Relaxed point defects in SO8La4Se2Cu2 (Ccce)

Each is one defect in a periodic cell, named by the atoms that it adds and removes. Nearby atoms may have rearranged, and its site needn't be the most stable one. Unless it was free, the lattice is the bulk crystal's, which may come from another functional.

Cu in place of one O atom (Cu17La32O63S8Se16, charge +2, atomic moments summing to 0.5 μB), relaxed in r2SCAN:
136
Lattice="0 11.6202 0 0 0 11.6203 16.1007 2.9051 5.8102" pbc="T T T"
S 0.045 0.01 0.047
O 0.908 6.607 0.837
O 1.002 0.819 0.865
O 3.705 4.147 1.359
O 3.687 10.244 1.417
O 3.675 7.224 1.473
O 0.891 3.747 2.087
O 0.932 9.524 2.115
La 2.47 5.768 2.918
Se 6.534 5.817 2.945
S 0.004 8.682 2.913
La 4.889 8.679 2.922
Se 6.51 11.595 2.908
La 2.432 11.548 2.97
La 5.085 2.972 3.149
O 0.927 2.071 3.715
O 0.911 7.823 3.711
O 3.697 1.426 4.325
O 3.647 10.124 4.33
O 3.691 4.326 4.357
Cu 8.035 4.39 4.394
O 3.662 7.219 4.382
Cu 8.046 7.269 4.388
Cu 8.024 10.197 4.374
Cu 8.052 12.985 4.351
O 0.896 4.976 4.987
O 0.913 10.809 4.958
S 0.001 0.001 5.806
La 2.444 2.895 5.827
La 11.175 2.907 5.828
La 4.902 5.821 5.841
Se 9.476 5.815 5.827
La 13.601 5.801 5.823
La 2.417 8.7 5.814
Se 6.556 8.714 5.802
La 11.189 8.722 5.817
S 16.061 8.763 5.799
La 4.892 11.592 5.83
Se 9.483 11.61 5.83
La 13.61 11.639 5.823
Se 6.612 2.874 5.858
O 0.922 0.802 6.644
O 0.88 6.639 6.63
O 15.19 7.871 6.583
O 15.24 13.728 6.69
O 3.67 4.367 7.243
Cu 8.059 10.128 7.238
O 12.399 10.147 7.249
O 3.663 10.187 7.236
O 3.674 1.474 7.338
O 12.398 4.333 7.255
Cu 8.049 4.387 7.284
O 12.396 7.242 7.295
O 3.66 7.29 7.274
Cu 8.033 7.292 7.27
Cu 8.047 13.02 7.308
O 12.4 13.055 7.303
O 0.882 3.728 7.862
O 15.216 4.969 7.871
O 0.913 9.571 7.924
O 15.2 10.797 7.866
La 4.874 2.92 8.732
Se 9.485 2.897 8.71
La 13.613 2.902 8.735
La 2.424 5.834 8.683
Se 6.519 5.82 8.692
La 11.187 5.814 8.722
S 16.095 5.795 8.72
La 4.907 8.673 8.688
Se 9.482 8.71 8.719
La 13.611 8.717 8.724
La 2.473 11.593 8.743
Se 6.541 11.564 8.7
La 11.192 11.614 8.727
O 0.916 2.006 9.428
O 15.185 6.602 9.55
O 0.899 7.909 9.564
O 15.21 12.398 9.571
Cu 8.138 4.538 9.996
Cu 8.134 12.89 10.021
O 3.57 4.317 10.138
Cu 8.06 7.221 10.109
O 3.697 10.103 10.137
O 12.384 4.374 10.155
O 3.672 7.215 10.197
O 12.394 7.288 10.195
Cu 8.05 10.132 10.163
O 12.396 10.187 10.153
O 12.393 13.093 10.206
O 3.69 1.482 10.427
O 0.844 5.085 10.695
O 15.204 3.748 10.801
O 15.176 9.532 10.783
O 0.931 10.794 10.83
La 2.106 3.022 11.49
La 5.079 11.363 11.528
Se 6.911 2.912 11.595
La 11.169 2.899 11.633
La 4.876 5.775 11.597
Se 9.487 5.825 11.636
La 13.599 5.805 11.621
Se 6.61 8.643 11.636
La 2.447 8.689 11.626
La 11.18 8.714 11.633
S 16.078 8.71 11.614
Se 9.481 11.577 11.641
La 13.615 11.619 11.63
Cu 4.696 2.494 12.02
O 15.173 7.889 12.444
O 15.203 13.681 12.424
O 12.379 4.327 13.063
Cu 8.06 7.234 13.148
O 12.395 7.24 13.111
Cu 8.052 10.139 13.12
O 12.403 10.138 13.064
O 12.393 13.051 13.111
Cu 8.124 4.489 13.23
Cu 8.125 12.924 13.236
O 15.168 4.978 13.632
O 15.195 10.825 13.718
La 13.608 2.9 14.531
La 11.189 5.814 14.54
S 16.08 5.776 14.466
La 13.611 8.72 14.531
La 11.189 11.615 14.541
S 16.093 11.649 14.55
Se 9.475 2.898 14.579
Se 9.474 8.713 14.558
O 15.209 6.555 15.364
O 15.193 12.478 15.376
O 12.405 4.377 15.965
O 12.405 7.289 16.008
O 12.396 10.195 15.963
O 12.393 13.103 16.013
O 15.265 3.782 16.673
O 15.152 9.63 16.655

Cu in place of one O atom (Cu17La32O63S8Se16, charge -2, atomic moments summing to 0.4 μB), loosely relaxed in r2SCAN:
136
Lattice="0 11.6202 0 0 0 11.6203 16.1007 2.9051 5.8102" pbc="T T T"
O 0.954 6.714 0.768
Cu 0.023 1.486 1.49
O 3.821 4.486 1.471
O 3.726 7.405 1.525
O 3.683 10.276 1.503
O 3.638 1.555 1.557
O 0.868 9.566 2.081
O 1.319 4.006 2.329
S 0.458 2.916 2.925
Se 6.599 5.892 2.938
S 0.002 8.727 2.932
Se 6.584 11.663 2.934
La 4.924 2.984 2.98
La 2.571 5.938 2.987
La 4.938 8.821 2.957
La 2.474 11.704 3.037
O 0.952 7.956 3.776
O 1.32 2.321 4.016
Cu 8.03 4.287 4.242
Cu 8.035 10.08 4.262
Cu 8.03 1.487 4.392
O 3.792 4.437 4.433
Cu 8.044 7.376 4.397
O 3.723 10.206 4.411
O 3.83 1.474 4.483
O 3.78 7.337 4.47
O 0.939 5.007 5.01
O 0.957 10.781 5.02
La 11.025 2.77 5.682
La 13.571 5.642 5.748
Se 9.416 5.798 5.717
La 11.18 8.627 5.739
Se 9.449 11.517 5.744
La 13.582 11.554 5.743
S 0.051 0.01 5.827
S 15.914 2.934 5.842
S 0.02 5.821 5.822
Se 6.638 2.947 5.873
La 2.582 2.989 5.938
La 4.993 5.892 5.895
La 2.496 8.778 5.87
Se 6.593 8.792 5.874
La 4.946 11.67 5.908
O 15.033 13.46 6.413
O 0.958 0.769 6.718
O 0.902 6.665 6.663
O 15.349 7.868 6.701
O 11.9 4.197 7.104
Cu 8.045 7.225 7.217
O 12.363 7.196 7.196
O 12.421 10.041 7.181
Cu 8.032 12.94 7.205
O 12.285 12.927 7.188
Cu 8.066 4.438 7.345
O 3.788 4.467 7.339
O 3.714 7.348 7.346
O 3.692 10.248 7.318
O 3.741 1.529 7.406
Cu 8.047 10.203 7.379
O 14.27 4.725 7.629
O 0.923 9.534 7.88
O 0.954 3.771 7.953
O 15.219 10.748 7.957
La 13.57 2.841 8.545
La 11.186 5.711 8.617
La 13.683 8.591 8.617
Se 9.414 2.806 8.703
S 0.002 2.929 8.724
S 0.017 8.725 8.726
Se 9.509 8.656 8.68
La 11.19 11.507 8.657
La 4.951 2.967 8.829
La 2.501 5.87 8.774
Se 6.609 5.887 8.786
La 4.902 8.788 8.79
Se 6.578 11.648 8.797
La 2.454 11.687 8.807
O 15.363 6.453 9.368
O 0.92 7.881 9.54
O 0.865 2.074 9.561
O 15.188 12.455 9.56
Cu 8.026 4.293 10.112
O 12.364 4.289 10.102
O 12.484 7.205 10.108
Cu 8.041 10.094 10.105
O 12.446 10.093 10.076
O 12.339 12.977 10.144
O 3.724 4.413 10.206
O 3.687 7.322 10.247
Cu 8.063 7.348 10.242
O 3.683 10.211 10.217
O 3.683 1.509 10.269
Cu 8.043 1.486 10.284
O 15.347 3.798 10.781
O 0.956 5.019 10.776
O 15.216 9.535 10.788
O 1.038 11.021 11.017
La 11.179 2.831 11.534
La 13.68 5.714 11.496
La 11.25 8.63 11.532
La 13.62 11.575 11.543
S 0.049 5.823 11.629
Se 9.494 5.764 11.553
Se 9.505 11.53 11.563
Se 6.583 2.945 11.692
La 2.475 3.033 11.703
La 4.939 5.913 11.669
La 2.445 8.805 11.691
Se 6.584 8.784 11.665
La 4.871 11.71 11.7
O 15.217 7.884 12.444
O 15.179 13.717 12.397
O 12.419 4.278 12.948
Cu 8.045 7.213 12.981
O 12.439 7.171 12.996
O 12.423 10.071 12.976
Cu 8.041 12.962 12.971
O 12.382 12.969 13.015
Cu 8.043 4.463 13.11
Cu 8.06 10.235 13.133
O 15.217 5.051 13.65
O 15.167 10.828 13.738
Se 9.446 2.839 14.417
La 11.185 5.752 14.412
Se 9.493 8.667 14.435
La 11.181 11.529 14.436
La 13.584 2.836 14.46
La 13.616 8.635 14.48
O 15.189 6.653 15.357
O 15.291 12.492 15.392
O 12.282 4.281 15.834
O 12.334 7.236 15.882
O 12.381 10.109 15.875
O 12.359 12.986 15.891
O 15.029 3.509 16.373
O 15.175 9.487 16.622

Cu in place of one Se atom (Cu17La32O64S8Se15, charge +1), relaxed in r2SCAN:
136
Lattice="0 11.6202 0 0 0 11.6203 16.1007 2.9051 5.8102" pbc="T T T"
O 0.911 0.831 0.819
O 0.91 6.641 0.822
O 3.698 4.379 1.419
O 3.695 10.192 1.42
O 3.698 1.474 1.472
O 3.695 7.288 1.465
O 0.911 3.725 2.073
O 0.906 9.543 2.086
S 0.003 2.902 2.902
La 4.9 2.905 2.902
La 2.462 5.81 2.895
Se 6.577 5.809 2.903
La 4.897 8.712 2.898
La 2.466 11.62 2.896
Se 6.669 11.61 2.874
O 0.91 2.078 3.73
O 0.902 7.89 3.737
O 3.677 4.329 4.324
Cu 8.057 7.259 4.321
O 3.694 10.146 4.324
O 3.696 1.423 4.374
Cu 8.047 1.475 4.398
Cu 8.043 4.373 4.366
O 3.68 7.239 4.374
Cu 8.056 10.141 4.418
O 0.903 4.996 4.978
O 0.904 10.789 4.983
La 2.463 2.901 5.804
Se 6.577 2.908 5.802
La 11.207 2.911 5.814
La 4.893 5.803 5.802
Se 9.483 5.817 5.819
La 13.642 5.814 5.812
La 2.461 8.718 5.806
Se 6.58 8.697 5.792
La 11.207 8.719 5.811
La 4.903 11.618 5.801
Se 9.507 11.629 5.82
La 13.656 11.624 5.812
O 0.904 0.819 6.636
O 0.903 6.647 6.632
O 15.197 7.894 6.64
O 15.199 13.704 6.637
Cu 8.057 1.521 7.23
O 12.416 4.335 7.242
O 3.68 4.378 7.234
Cu 8.051 10.11 7.194
O 12.421 10.146 7.238
O 3.698 10.194 7.234
O 3.695 1.47 7.281
Cu 8.056 4.32 7.258
O 12.414 7.243 7.291
O 3.681 7.286 7.281
Cu 8.043 7.29 7.282
O 12.426 13.051 7.284
O 0.907 3.729 7.886
O 15.196 4.978 7.89
O 0.904 9.541 7.88
O 15.195 10.793 7.89
S 0.002 2.906 8.716
La 4.899 2.904 8.708
Se 9.515 2.891 8.749
La 13.634 2.902 8.72
La 2.461 5.81 8.712
Se 6.582 5.798 8.691
La 11.207 5.813 8.717
La 4.898 8.71 8.706
Se 9.486 8.743 8.744
La 13.635 8.721 8.721
La 2.467 11.617 8.713
Se 6.668 11.615 8.717
La 11.2 11.624 8.684
S 16.098 11.621 8.719
O 0.911 2.082 9.543
O 15.198 6.636 9.536
O 0.905 7.888 9.532
O 15.184 12.444 9.542
O 3.697 4.332 10.14
Cu 8.056 4.422 10.141
O 12.424 4.388 10.145
Cu 8.05 7.194 10.11
O 3.697 10.143 10.138
O 3.698 1.425 10.185
O 3.696 7.239 10.189
O 12.423 7.286 10.195
Cu 8.052 10.202 10.192
O 12.374 10.199 10.152
Cu 8.066 13.049 10.154
O 12.375 13.092 10.2
O 15.195 3.73 10.791
O 0.911 4.982 10.798
O 15.182 9.547 10.796
O 0.91 10.794 10.793
S 0.003 0.002 11.617
La 2.47 2.9 11.615
Se 6.671 2.876 11.604
La 11.198 2.942 11.624
S 0.003 5.811 11.62
La 4.902 5.81 11.612
Se 9.509 5.819 11.63
La 13.656 5.814 11.622
La 2.466 8.717 11.612
Se 6.667 8.726 11.606
La 11.198 8.687 11.623
S 16.097 8.724 11.618
La 4.909 11.621 11.612
Cu 9.314 11.632 11.644
La 13.608 11.625 11.624
S 16.098 14.521 11.619
O 15.196 7.894 12.447
O 15.184 13.698 12.442
O 12.373 10.156 13.046
Cu 8.051 1.461 13.078
O 12.422 4.342 13.051
Cu 8.047 4.397 13.094
Cu 8.056 7.234 13.134
O 12.424 7.238 13.099
Cu 8.061 10.149 13.054
O 12.373 13.049 13.095
O 15.196 4.981 13.703
O 15.184 10.798 13.696
Se 9.485 2.891 14.512
La 13.634 2.905 14.524
La 11.207 5.815 14.531
Se 9.517 8.749 14.511
La 13.634 8.724 14.523
S 16.098 11.621 14.519
La 11.199 11.625 14.565
O 15.196 6.639 15.35
O 15.195 12.45 15.347
O 12.414 4.384 15.955
O 12.417 7.293 16.003
O 12.425 10.197 15.96
O 12.422 13.102 16.009
O 15.195 3.73 16.6
O 15.197 9.539 16.601

Cu in place of one Se atom (Cu17La32O64S8Se15, charge -1), loosely relaxed in r2SCAN:
136
Lattice="0 11.6202 0 0 0 11.6203 16.1007 2.9051 5.8102" pbc="T T T"
O 0.912 0.814 0.822
O 0.899 6.661 0.817
O 3.653 4.382 1.437
O 3.719 10.203 1.421
O 3.718 1.472 1.47
O 3.653 7.294 1.49
O 0.902 3.715 2.064
O 0.906 9.554 2.09
Se 6.785 11.629 2.75
S 0.005 2.893 2.905
La 4.934 2.903 2.896
La 2.459 5.81 2.91
La 4.934 8.715 2.893
La 2.504 11.624 2.898
Se 6.554 5.8 2.95
O 0.925 2.077 3.731
O 0.893 7.898 3.737
O 3.682 4.324 4.331
O 3.718 10.153 4.325
O 3.72 1.419 4.38
Cu 8.032 4.406 4.448
O 3.682 7.241 4.382
Cu 8.034 7.191 4.403
Cu 8.026 10.205 4.374
Cu 8.042 13.038 4.36
O 0.9 4.991 4.989
O 0.915 10.785 4.984
La 2.487 2.892 5.807
Se 6.571 2.881 5.805
La 11.174 2.914 5.814
La 4.907 5.811 5.809
Se 9.555 5.818 5.82
La 13.64 5.813 5.81
La 2.49 8.729 5.805
Se 6.571 8.726 5.791
La 11.183 8.707 5.809
S 16.091 8.73 5.812
S 0.006 11.611 5.809
La 4.953 11.618 5.807
Se 9.516 11.628 5.823
La 13.578 11.62 5.81
O 0.916 0.809 6.64
O 0.899 6.664 6.62
O 15.191 13.692 6.624
O 15.194 7.908 6.651
O 12.431 4.334 7.233
O 3.681 4.379 7.23
Cu 8.035 4.387 7.186
Cu 8.03 7.258 7.195
O 12.383 10.149 7.249
O 3.715 10.203 7.24
Cu 8.046 10.153 7.233
O 3.717 1.468 7.286
Cu 8.021 1.462 7.281
O 12.43 7.236 7.285
O 3.68 7.295 7.284
O 12.386 13.048 7.299
O 0.909 3.714 7.869
O 15.2 4.96 7.901
O 0.909 9.549 7.895
O 15.187 10.81 7.888
Se 9.517 3.002 8.625
Se 9.511 8.642 8.643
S 0.009 2.894 8.709
La 4.932 2.904 8.717
La 13.611 2.896 8.722
La 2.456 5.813 8.703
Se 6.557 5.81 8.651
La 11.198 5.813 8.715
La 4.938 8.713 8.713
La 13.605 8.729 8.716
La 2.5 11.622 8.718
La 11.117 11.63 8.744
S 16.092 11.632 8.719
Se 6.793 11.595 8.854
O 0.924 2.079 9.54
O 15.204 6.628 9.539
O 0.887 7.892 9.54
O 15.182 12.459 9.543
O 3.649 4.325 10.116
Cu 8.044 4.439 10.13
O 12.435 4.394 10.133
Cu 8.044 7.186 10.11
O 3.724 10.153 10.139
O 3.727 1.416 10.195
O 3.651 7.241 10.174
O 12.433 7.282 10.185
O 12.365 10.205 10.154
O 12.37 13.087 10.197
Cu 8.346 1.809 10.392
Cu 8.299 9.831 10.397
O 15.208 3.729 10.793
O 0.895 4.997 10.797
O 15.176 9.54 10.788
O 0.914 10.783 10.791
La 2.486 2.892 11.617
La 11.173 2.927 11.621
Se 6.492 3.071 11.604
La 4.879 5.807 11.612
Se 9.52 5.815 11.626
La 13.636 5.809 11.623
Se 6.497 8.539 11.621
La 2.485 8.733 11.615
La 11.162 8.697 11.624
S 16.093 8.728 11.618
S 0.004 11.611 11.613
La 4.989 11.619 11.62
Cu 9.25 11.627 11.618
La 13.596 11.625 11.619
O 15.191 13.691 12.438
O 15.197 7.908 12.459
Cu 8.325 1.811 12.845
Cu 8.376 9.79 12.822
O 12.371 10.158 13.043
O 12.429 4.345 13.061
Cu 8.041 4.413 13.089
Cu 8.03 7.192 13.111
O 12.433 7.234 13.106
O 12.368 13.036 13.093
O 15.204 4.963 13.705
O 15.183 10.812 13.69
La 13.602 2.897 14.525
La 11.205 5.817 14.532
La 13.614 8.731 14.52
La 11.111 11.614 14.501
S 16.091 11.631 14.523
Se 9.494 2.994 14.614
Se 9.499 8.632 14.628
O 15.206 6.631 15.341
O 15.183 12.459 15.346
O 12.381 10.198 15.94
O 12.426 4.384 15.963
O 12.439 7.294 16.008
O 12.38 13.096 15.997
O 15.205 3.725 16.594
O 15.174 9.547 16.607

Cu in place of one Se atom (Cu17La32O64S8Se15, charge -3), relaxed in r2SCAN:
136
Lattice="0 11.6202 0 0 0 11.6203 16.1007 2.9051 5.8102" pbc="T T T"
O 0.898 0.83 0.811
O 0.889 6.646 0.813
O 3.647 4.392 1.434
O 3.694 10.221 1.418
O 3.695 1.483 1.476
O 3.641 7.293 1.5
O 0.89 3.72 2.073
O 0.904 9.546 2.075
La 4.928 2.894 2.899
La 2.469 5.811 2.908
Se 6.524 5.787 2.931
La 4.926 8.727 2.928
La 2.495 11.625 2.895
Se 6.567 11.639 2.944
O 0.895 2.053 3.712
O 0.882 7.89 3.722
O 3.678 4.327 4.323
O 3.65 10.14 4.327
O 3.663 1.433 4.38
Cu 8.003 4.397 4.397
O 3.643 7.23 4.39
Cu 8.029 7.178 4.41
Cu 7.967 10.204 4.368
Cu 8.031 13.02 4.361
O 0.887 4.985 4.987
O 0.886 10.789 4.991
La 2.461 2.91 5.797
Se 6.544 2.927 5.797
La 11.134 2.899 5.817
La 4.906 5.823 5.816
Se 9.567 5.755 5.782
La 13.599 5.799 5.804
La 2.472 8.723 5.807
Se 6.536 8.683 5.756
La 11.142 8.702 5.821
La 4.923 11.626 5.794
Se 9.459 11.606 5.846
La 13.578 11.618 5.771
O 0.884 0.82 6.645
O 0.891 6.635 6.642
O 15.189 7.891 6.629
O 15.199 13.693 6.62
Cu 7.885 7.093 7.078
O 12.41 4.329 7.227
O 3.629 4.404 7.218
Cu 8.034 4.398 7.227
O 12.433 10.108 7.215
O 3.66 10.187 7.224
O 3.625 1.513 7.269
Cu 7.976 1.6 7.304
O 12.423 7.222 7.285
O 3.669 7.307 7.297
O 12.439 13.076 7.257
O 0.874 3.729 7.887
O 15.179 4.977 7.879
O 0.89 9.553 7.903
Cu 8.455 10.819 7.932
O 15.182 10.807 7.871
Se 9.375 8.446 8.495
La 4.899 2.93 8.697
La 13.614 2.919 8.706
Se 9.493 3.01 8.688
La 2.469 5.824 8.716
Se 6.515 5.775 8.672
La 11.162 5.805 8.705
S 16.092 5.794 8.707
La 4.951 8.729 8.697
La 13.627 8.69 8.7
La 2.512 11.631 8.715
La 11.279 11.619 8.729
S 16.088 11.627 8.702
Se 6.322 11.736 8.66
O 0.898 2.083 9.544
O 15.194 6.615 9.543
O 15.183 12.458 9.525
O 0.893 7.91 9.565
Cu 8.587 12.557 9.828
O 3.646 4.344 10.136
Cu 7.979 4.402 10.132
O 12.413 4.383 10.124
O 3.704 10.146 10.139
O 3.674 1.433 10.216
O 3.668 7.248 10.182
O 12.444 7.254 10.169
Cu 8.86 10.125 10.2
O 12.464 10.177 10.157
O 12.438 13.098 10.212
Cu 8.356 7.706 10.632
O 15.182 3.73 10.8
O 0.889 4.994 10.781
O 15.187 9.548 10.798
O 0.91 10.798 10.779
La 2.488 2.904 11.62
La 11.139 2.876 11.614
Se 6.49 3.047 11.628
La 4.898 5.815 11.629
Se 9.496 5.793 11.629
La 13.603 5.777 11.624
La 2.504 8.735 11.621
La 11.264 8.696 11.635
S 16.084 8.717 11.625
La 4.976 11.642 11.624
La 13.628 11.626 11.648
S 16.086 14.521 11.626
Se 6.39 8.635 11.695
Cu 9.478 11.613 11.816
O 15.173 7.894 12.446
O 15.173 13.695 12.448
Cu 8.382 1.875 12.51
Cu 8.501 9.597 12.561
O 12.392 4.32 13.055
Cu 8.047 4.379 13.105
O 12.441 7.201 13.133
O 12.424 10.149 13.061
O 12.379 13.025 13.096
Cu 8.031 7.16 13.181
O 15.175 4.971 13.714
O 15.192 10.796 13.717
La 13.566 2.888 14.528
La 11.152 5.801 14.535
S 16.083 5.804 14.531
La 11.06 11.616 14.483
S 16.09 11.632 14.541
Se 9.466 2.963 14.624
Se 9.462 8.634 14.637
La 13.592 8.717 14.554
O 15.177 6.627 15.361
O 15.173 12.456 15.358
O 12.36 10.182 15.948
O 12.405 4.378 15.954
O 12.4 7.282 16.018
O 12.361 13.098 15.993
O 15.186 3.723 16.59
O 15.173 9.542 16.598
S 16.088 8.722 17.421
S 16.098 14.522 17.415

Cu in place of one Se atom (Cu17La32O64S8Se15, charge -2, atomic moments summing to 0.5 μB), loosely relaxed in r2SCAN:
136
Lattice="0 11.6202 0 0 0 11.6203 16.1007 2.9051 5.8102" pbc="T T T"
O 0.914 0.816 0.821
O 0.905 6.66 0.816
O 3.667 4.386 1.429
O 3.726 10.201 1.414
O 3.721 1.473 1.471
O 3.671 7.296 1.487
O 0.907 3.714 2.065
O 0.909 9.549 2.083
S 0.003 2.895 2.9
La 4.944 2.898 2.903
La 2.479 5.814 2.9
Se 6.555 5.801 2.924
La 4.941 8.723 2.903
La 2.51 11.618 2.895
Se 6.62 11.634 2.907
O 0.914 2.075 3.729
O 0.891 7.891 3.727
O 3.68 4.328 4.328
O 3.687 10.137 4.325
Cu 8.054 13.039 4.335
O 3.684 1.431 4.381
O 3.679 7.235 4.381
Cu 8.034 7.177 4.406
Cu 8.004 10.211 4.382
Cu 7.982 4.434 4.473
O 0.897 4.993 4.982
O 0.904 10.792 4.98
La 2.482 2.9 5.81
Se 6.561 2.904 5.809
La 11.164 2.919 5.811
La 4.905 5.814 5.808
Se 9.556 5.818 5.819
La 13.633 5.813 5.809
La 2.484 8.718 5.801
Se 6.565 8.699 5.799
La 11.168 8.709 5.805
S 16.097 8.731 5.81
La 4.948 11.623 5.801
Se 9.504 11.63 5.817
La 13.554 11.625 5.808
O 0.905 0.813 6.64
O 0.896 6.652 6.625
O 15.2 7.908 6.649
O 15.194 13.694 6.626
O 12.429 4.336 7.228
O 3.681 4.387 7.229
Cu 8.028 4.405 7.184
Cu 7.99 7.209 7.2
O 12.379 10.14 7.235
O 3.687 10.189 7.229
O 3.689 1.481 7.287
Cu 8.017 1.45 7.286
O 12.429 7.231 7.279
O 3.681 7.295 7.287
Cu 8.052 10.163 7.251
O 12.377 13.06 7.293
O 0.905 3.724 7.876
O 15.198 4.966 7.892
O 0.901 9.552 7.898
O 15.186 10.809 7.878
Se 9.485 3.012 8.602
Se 9.499 8.615 8.595
S 0.006 2.9 8.714
La 4.938 2.9 8.706
La 13.596 2.894 8.713
La 2.478 5.811 8.711
Se 6.568 5.805 8.693
La 11.19 5.805 8.707
La 4.947 8.718 8.711
La 13.589 8.734 8.702
La 2.514 11.621 8.719
Se 6.637 11.598 8.701
S 16.092 11.629 8.71
La 11.091 11.631 8.762
O 0.924 2.085 9.541
O 15.2 6.631 9.532
O 0.895 7.894 9.541
O 15.185 12.455 9.535
O 3.668 4.325 10.123
O 12.429 4.393 10.13
Cu 8.058 7.245 10.148
O 3.723 10.145 10.137
O 12.378 10.203 10.147
O 3.733 1.417 10.197
Cu 8.038 4.389 10.179
O 3.664 7.236 10.182
O 12.43 7.279 10.172
O 12.384 13.092 10.2
Cu 8.427 9.914 10.343
Cu 8.484 1.768 10.419
O 15.196 3.733 10.796
O 0.902 4.995 10.798
O 15.176 9.542 10.789
O 0.916 10.783 10.792
La 2.505 2.893 11.616
La 11.164 2.91 11.623
Se 6.518 3.004 11.618
La 4.901 5.811 11.615
Se 9.512 5.814 11.621
La 13.612 5.809 11.622
Se 6.525 8.599 11.615
La 2.503 8.728 11.615
La 11.167 8.716 11.617
S 16.09 8.725 11.616
S 0.006 11.611 11.614
La 5.003 11.615 11.614
Cu 9.38 11.617 11.635
La 13.591 11.622 11.617
S 16.097 14.52 11.619
O 15.191 7.9 12.449
O 15.185 13.693 12.437
Cu 8.487 9.8 12.783
Cu 8.436 1.742 12.877
O 12.387 10.157 13.045
O 12.424 4.344 13.069
Cu 8.043 4.379 13.079
Cu 8.032 7.205 13.092
O 12.427 7.233 13.111
O 12.379 13.043 13.094
O 15.201 4.971 13.709
O 15.186 10.806 13.697
La 13.597 2.896 14.537
La 11.188 5.82 14.537
La 13.598 8.731 14.528
La 11.087 11.619 14.485
S 16.091 11.63 14.528
Se 9.468 8.628 14.65
Se 9.479 3.027 14.656
O 15.204 6.636 15.348
O 15.182 12.452 15.355
O 12.376 10.189 15.947
O 12.428 4.394 15.961
O 12.431 7.29 16.01
O 12.379 13.111 16.002
O 15.209 3.725 16.594
O 15.181 9.546 16.604

Cu in place of one Se atom (Cu17La32O64S8Se15, charge -4, atomic moments summing to 0.5 μB), relaxed in r2SCAN:
136
Lattice="0 11.6202 0 0 0 11.6203 16.1007 2.9051 5.8102" pbc="T T T"
O 0.902 0.831 0.821
O 0.888 6.633 0.818
O 3.628 4.396 1.434
O 3.704 10.225 1.412
O 3.7 1.486 1.475
O 3.621 7.291 1.511
O 0.887 3.728 2.075
O 0.916 9.542 2.062
La 4.931 2.898 2.9
La 2.458 5.811 2.91
Se 6.532 5.779 2.925
La 4.923 8.725 2.924
La 2.501 11.619 2.882
Se 6.534 11.638 2.966
O 0.894 2.049 3.7
O 0.887 7.894 3.716
O 3.673 4.325 4.32
O 3.639 10.132 4.325
O 3.648 1.435 4.376
Cu 8.024 4.367 4.37
O 3.639 7.225 4.394
Cu 8.027 7.181 4.401
Cu 7.973 10.224 4.38
Cu 8.037 13.014 4.358
O 0.892 4.971 4.993
O 0.896 10.804 4.983
La 2.457 2.911 5.797
Se 6.546 2.925 5.792
La 11.133 2.893 5.817
Se 9.55 5.75 5.768
La 4.902 5.817 5.813
La 13.585 5.8 5.808
La 2.469 8.718 5.81
Se 6.532 8.676 5.751
La 11.127 8.711 5.822
La 4.922 11.628 5.786
La 13.559 11.62 5.771
Se 9.463 11.61 5.851
O 0.895 0.831 6.639
O 0.898 6.622 6.644
O 15.186 7.881 6.615
O 15.204 13.693 6.622
Cu 7.885 7.088 7.081
O 12.394 4.337 7.227
O 3.627 4.4 7.213
Cu 8.034 4.393 7.231
O 12.43 10.104 7.209
O 3.657 10.183 7.214
O 3.617 1.518 7.265
Cu 7.97 1.599 7.32
O 12.404 7.219 7.28
O 3.673 7.307 7.294
O 12.438 13.084 7.257
O 0.875 3.73 7.896
O 15.177 4.986 7.87
O 0.901 9.56 7.916
O 15.186 10.812 7.866
Cu 8.477 10.848 7.963
Se 9.355 8.449 8.497
Se 6.294 11.727 8.619
La 4.901 2.929 8.697
La 13.612 2.933 8.701
Se 9.47 3.008 8.708
La 2.471 5.823 8.71
Se 6.509 5.762 8.669
La 11.139 5.808 8.716
S 16.089 5.796 8.704
La 4.952 8.724 8.702
La 13.63 8.68 8.686
La 2.526 11.627 8.718
S 16.094 11.632 8.694
La 11.295 11.622 8.766
O 0.904 2.068 9.536
O 15.194 6.61 9.548
O 15.199 12.468 9.515
O 0.903 7.917 9.576
Cu 8.52 12.546 9.895
O 3.629 4.34 10.129
O 12.399 4.388 10.126
O 3.707 10.141 10.136
O 12.535 10.16 10.126
O 3.677 1.434 10.216
Cu 7.967 4.392 10.18
O 3.651 7.241 10.176
O 12.438 7.253 10.168
Cu 8.841 10.152 10.218
O 12.492 13.131 10.197
Cu 8.396 7.801 10.721
O 15.185 3.739 10.803
O 0.889 4.996 10.772
O 15.203 9.539 10.795
O 0.913 10.811 10.78
S 0.001 0.003 11.611
La 11.126 2.826 11.623
La 2.49 2.899 11.617
S 16.094 2.91 11.624
Se 6.411 3.077 11.634
La 4.888 5.826 11.627
Se 9.474 5.802 11.639
La 13.577 5.771 11.629
La 2.514 8.737 11.621
La 11.275 8.746 11.638
S 16.088 8.707 11.627
La 5.018 11.641 11.612
Se 6.333 8.607 11.712
La 13.615 11.632 11.652
Cu 9.672 11.622 11.767
Cu 8.261 1.736 12.338
O 15.175 7.887 12.447
O 15.193 13.7 12.448
Cu 8.48 9.696 12.566
Cu 8.052 4.304 13.072
O 12.379 4.318 13.064
O 12.438 7.194 13.143
O 12.499 10.122 13.091
O 12.445 13.05 13.13
Cu 8.003 7.21 13.193
O 15.18 4.969 13.709
O 15.212 10.796 13.722
La 11.074 11.61 14.44
La 13.579 2.9 14.539
La 11.143 5.796 14.535
S 16.087 5.795 14.532
S 16.099 11.636 14.549
Se 9.458 2.924 14.585
Se 9.452 8.661 14.633
La 13.6 8.702 14.569
O 15.181 6.608 15.372
O 15.179 12.457 15.365
O 12.399 4.381 15.961
O 12.389 7.277 16.027
O 12.36 10.176 15.953
O 12.364 13.105 16
O 15.191 3.735 16.603
O 15.177 9.546 16.598
S 16.088 8.718 17.417
